Relaxed point defects in NbWSi (Pnma)

Each is one defect in a periodic cell, named by the atoms that it adds and removes. Nearby atoms may have rearranged, and its site needn't be the most stable one. Unless it was free, the lattice is the bulk crystal's, which may come from another functional.

One Nb vacancy (Nb15Si16W16), relaxed in r2SCAN:
47
Lattice="-6.757 -6.8401 0 6.757 -6.8401 0 6.757 0 8.0652" pbc="T T T"
W 2.452 -11.094 0.486
W 2.447 -7.693 0.504
W 2.459 -4.312 0.487
Si -1.802 -7.7 1.128
Si 5.083 -7.677 1.138
Si -1.703 -4.256 1.137
Si 5.063 -4.302 1.141
Nb 0.253 -9.392 1.347
W 6.993 -5.949 1.336
Nb 0.258 -2.576 1.333
Nb 0.253 -6.006 1.354
Nb 3.65 -9.388 2.707
Nb -3.092 -5.955 2.705
Nb 3.641 -5.998 2.72
Nb 3.65 -2.59 2.704
Si 1.686 -0.83 2.7
Si 1.655 -11.113 2.866
Si 1.654 -7.695 2.926
Si 1.659 -4.288 2.885
W -0.939 -7.692 3.537
W 5.846 -7.686 3.548
W -0.913 -4.264 3.535
W 5.837 -4.3 3.534
W 7.706 -9.365 4.494
W 7.706 -6.011 4.488
W 0.925 -9.424 4.568
W 0.934 -5.976 4.588
Si 5.09 -12.805 5.177
Si 5.117 -9.422 5.207
Si 5.113 -5.974 5.211
Si 5.082 -2.584 5.172
Nb 3.084 -11.092 5.373
Nb 3.131 -7.695 5.387
Nb 9.86 -7.691 5.37
Nb 3.081 -4.304 5.384
Nb -0.285 -7.697 6.712
Nb 6.461 -7.701 6.741
Nb 6.533 -4.241 6.731
Nb 6.549 -11.164 6.759
Si 8.462 -9.398 6.909
Si 8.456 -5.995 6.904
Si 1.782 -9.24 7.077
Si 1.773 -6.187 7.136
W 4.297 -9.44 7.585
W 4.293 -5.96 7.584
W 11.058 -5.992 7.572
W 4.302 -2.547 7.578

One W vacancy (Nb16Si16W15), relaxed in r2SCAN:
47
Lattice="-6.757 -6.8401 0 6.757 -6.8401 0 6.757 0 8.0652" pbc="T T T"
W 2.454 -11.104 0.534
W -4.303 -7.707 0.534
W 2.435 -7.67 0.464
W 2.435 -4.301 0.464
Si -1.703 -7.716 1.136
Si -1.703 -4.254 1.136
Si 5.022 -7.709 1.168
Si 5.022 -4.261 1.168
Nb 0.3 -9.431 1.341
Nb 0.277 -5.985 1.334
Nb 7.005 -5.985 1.342
Nb 0.3 -2.539 1.341
Nb 3.606 -9.439 2.701
Nb -3.08 -5.985 2.661
Nb 3.678 -5.985 2.71
Nb 3.606 -2.531 2.701
Si 1.681 -7.686 2.871
Si 1.681 -4.284 2.871
Si 1.607 -11.293 3.045
Si 8.364 -7.517 3.045
W -0.916 -7.688 3.535
W 5.851 -7.711 3.541
W -0.916 -4.282 3.535
W 5.851 -4.259 3.541
W 0.923 -9.377 4.51
W 7.68 -9.434 4.51
W 0.935 -5.985 4.529
Si 5.074 -12.825 5.165
Si 5.086 -9.414 5.162
Si 5.184 -5.985 5.159
Si 5.086 -2.556 5.162
Nb 3.127 -11.094 5.373
Nb 3.128 -7.674 5.378
Nb 9.884 -7.716 5.373
Nb 3.128 -4.296 5.378
Nb 6.488 -11.126 6.731
Nb -0.269 -7.684 6.731
Nb 6.476 -7.723 6.737
Nb 6.476 -4.247 6.737
Si 8.436 -5.985 6.77
Si 1.715 -9.393 6.908
Si 8.472 -9.417 6.908
Si 1.721 -5.985 6.949
W 4.297 -9.415 7.561
W 4.318 -5.985 7.566
W 11.046 -5.985 7.579
W 4.297 -2.555 7.561

One Si vacancy (Nb16Si15W16), relaxed in r2SCAN:
47
Lattice="-6.757 -6.8401 0 6.757 -6.8401 0 6.757 0 8.0652" pbc="T T T"
W 2.419 -7.586 0.433
W 2.419 -4.384 0.433
W 2.455 -11.11 0.488
W -4.302 -7.7 0.488
Si -1.707 -7.702 1.145
Si 5.018 -7.684 1.141
Si -1.707 -4.268 1.145
Si 5.018 -4.287 1.141
Nb 0.268 -9.418 1.336
Nb 7.01 -5.985 1.317
Nb 0.268 -2.552 1.336
Nb 0.299 -5.985 1.364
Nb 3.638 -9.403 2.679
Nb -3.093 -5.985 2.694
Nb 3.624 -5.985 2.733
Nb 3.638 -2.567 2.679
Si 1.65 -11.144 2.897
Si 1.665 -7.705 2.868
Si 1.665 -4.265 2.868
Si 1.65 -0.826 2.897
W -0.92 -7.696 3.545
W 5.828 -7.685 3.537
W -0.92 -4.274 3.545
W 5.828 -4.285 3.537
W 0.927 -9.414 4.528
W 7.684 -9.396 4.528
W 0.927 -5.985 4.522
W 7.718 -5.985 4.63
Si 5.099 -12.825 5.198
Si 5.089 -9.405 5.186
Si 5.101 -5.985 5.186
Si 5.089 -2.565 5.186
Nb 3.116 -11.123 5.333
Nb 9.873 -7.687 5.333
Nb 3.102 -7.696 5.376
Nb 3.102 -4.274 5.376
Nb 6.516 -11.109 6.734
Nb -0.241 -7.702 6.734
Nb 6.502 -7.675 6.71
Nb 6.502 -4.296 6.71
Si 1.723 -9.448 6.919
Si 8.48 -9.362 6.919
Si 1.719 -5.985 6.924
W 4.293 -9.411 7.577
W 4.321 -5.985 7.58
W 11.004 -5.985 7.572
W 4.293 -2.559 7.577
